Relaxed structures: P4/mmm TlAlF4(001) on P4/mbm KAlF4(001)

2 cells of TlAlF4(001) on 1 of KAlF4(001), with [1-10] along [100]; the film is strained by −2.8% and −2.8% in the plane and +2.5% along its normal. The learned potential PET-MAD placed the film on the substrate, for up to three pairs of terminations. DFT then relaxed up to 6 Å on each side of the interface, with the rest of the substrate held and the rest of the film rigid, and the same atoms of each slab alone.

The interface (12 Al, 48 F, 6 K and 6 Tl atoms), relaxed in r2SCAN+rVV10:
72
Lattice="4.9816 0 0 0 4.9816 0 0 0 50.4" pbc="T T F"
K 4.971 2.484 6.96
F 2.482 2.501 7.614
F 4.96 4.974 7.614
Al 4.971 0 9.387
F 1.517 0.964 9.384
F 4.023 1.542 9.385
Al 2.48 2.493 9.387
F 0.935 3.437 9.387
F 3.441 4.021 9.406
F 4.978 0.007 11.158
F 2.476 2.484 11.158
K 2.491 0 12.468
K 0 2.491 12.468
F 0 0 13.762
F 2.491 2.491 13.762
Al 0 0 15.53
F 1.546 0.945 15.53
F 4.037 1.546 15.53
Al 2.491 2.491 15.53
F 0.945 3.436 15.53
F 3.436 4.037 15.53
F 0 0 17.299
F 2.491 2.491 17.299
K 2.491 0 18.592
K 0 2.491 18.592
F 2.719 2.514 19.913
F 4.752 4.949 19.912
F 1.543 0.887 21.414
F 0.957 3.376 21.463
Al 2.494 2.421 21.659
Al 0.009 4.911 21.66
F 4.026 1.457 21.854
F 3.455 3.949 21.914
F 2.251 2.327 23.408
F 0.269 4.881 23.407
K 2.592 4.825 24.731
Tl 4.969 2.353 24.778
F 2.274 2.275 26.112
F 0.282 4.873 26.11
F 3.476 3.91 27.599
F 4.033 1.419 27.698
Al 2.505 2.389 27.862
Al 0.023 4.88 27.86
F 0.977 3.351 28.034
F 1.547 0.862 28.119
F 2.723 2.5 29.618
F 4.761 4.894 29.616
Tl 0.008 2.449 31.055
Tl 2.499 4.94 31.055
F 2.496 2.45 32.471
F 0.005 4.941 32.471
F 1.25 1.205 34.262
F 3.741 1.204 34.263
Al 2.496 2.45 34.263
F 1.25 3.695 34.263
F 3.741 3.695 34.262
Al 0.005 4.941 34.263
F 2.497 2.449 36.055
F 0.006 4.94 36.055
Tl 0.008 2.449 37.472
Tl 2.499 4.94 37.472
F 2.498 2.475 38.888
F 0.007 4.917 38.887
F 0.958 1.493 40.622
F 3.437 0.909 40.651
Al 2.489 2.451 40.665
F 4.02 3.413 40.671
F 1.541 3.995 40.685
Al 4.98 4.945 40.664
F 2.478 2.426 42.443
F 4.98 4.965 42.44
Tl 2.482 4.936 43.44

The slab of P4/mbm KAlF4(001) alone (6 Al, 24 F and 6 K atoms), relaxed in r2SCAN+rVV10:
36
Lattice="4.9816 0 0 0 4.9816 0 0 0 30.24" pbc="T T F"
K 4.971 2.484 6.555
F 2.482 2.501 7.21
F 4.96 4.974 7.21
Al 4.971 0 8.982
F 1.517 0.964 8.979
F 4.023 1.542 8.98
Al 2.48 2.493 8.982
F 0.935 3.437 8.982
F 3.441 4.021 9.001
F 4.978 0.007 10.753
F 2.476 2.484 10.753
K 2.491 0 12.064
K 0 2.491 12.064
F 0 0 13.357
F 2.491 2.491 13.357
Al 0 0 15.126
F 1.546 0.945 15.126
F 4.037 1.546 15.126
Al 2.491 2.491 15.126
F 0.945 3.436 15.126
F 3.436 4.037 15.126
F 0 0 16.894
F 2.491 2.491 16.894
K 2.491 0 18.188
K 0 2.491 18.188
F 0.092 0.07 19.499
F 2.387 2.399 19.499
F 4.043 3.406 21.072
F 3.452 0.903 21.242
Al 2.511 2.453 21.263
F 1.562 3.994 21.274
Al 0.013 4.938 21.263
F 0.99 1.477 21.419
F 2.636 2.514 23.024
F 4.915 4.828 23.025
K 2.434 0.018 23.665

The strained slab of P4/mmm TlAlF4(001) alone (6 Al, 24 F and 6 Tl atoms), relaxed in r2SCAN+rVV10:
36
Lattice="4.9816 0 0 0 4.9816 0 0 0 32" pbc="T T F"
Tl 4.92 2.377 6.864
F 2.421 2.632 7.833
F 4.887 4.764 7.838
F 3.988 1.5 9.448
F 1.477 0.933 9.451
Al 2.449 2.455 9.595
Al 4.942 4.938 9.599
F 0.913 3.404 9.743
F 3.417 3.979 9.775
F 0.007 0.127 11.365
F 2.489 2.277 11.361
Tl 0.008 2.449 12.791
Tl 2.499 4.94 12.791
F 2.496 2.45 14.207
F 0.005 4.941 14.207
F 1.25 1.205 15.999
F 3.741 1.204 15.999
Al 2.496 2.45 16
F 1.25 3.695 15.999
F 3.741 3.695 15.999
Al 0.005 4.941 16
F 2.497 2.449 17.792
F 0.006 4.94 17.792
Tl 0.008 2.449 19.209
Tl 2.499 4.94 19.209
F 2.498 2.475 20.625
F 0.007 4.917 20.623
F 3.437 0.909 22.387
F 0.958 1.493 22.358
Al 2.489 2.451 22.401
F 4.02 3.413 22.408
F 1.541 3.995 22.422
Al 4.98 4.945 22.4
F 2.478 2.426 24.179
F 4.98 4.965 24.177
Tl 2.482 4.936 25.177
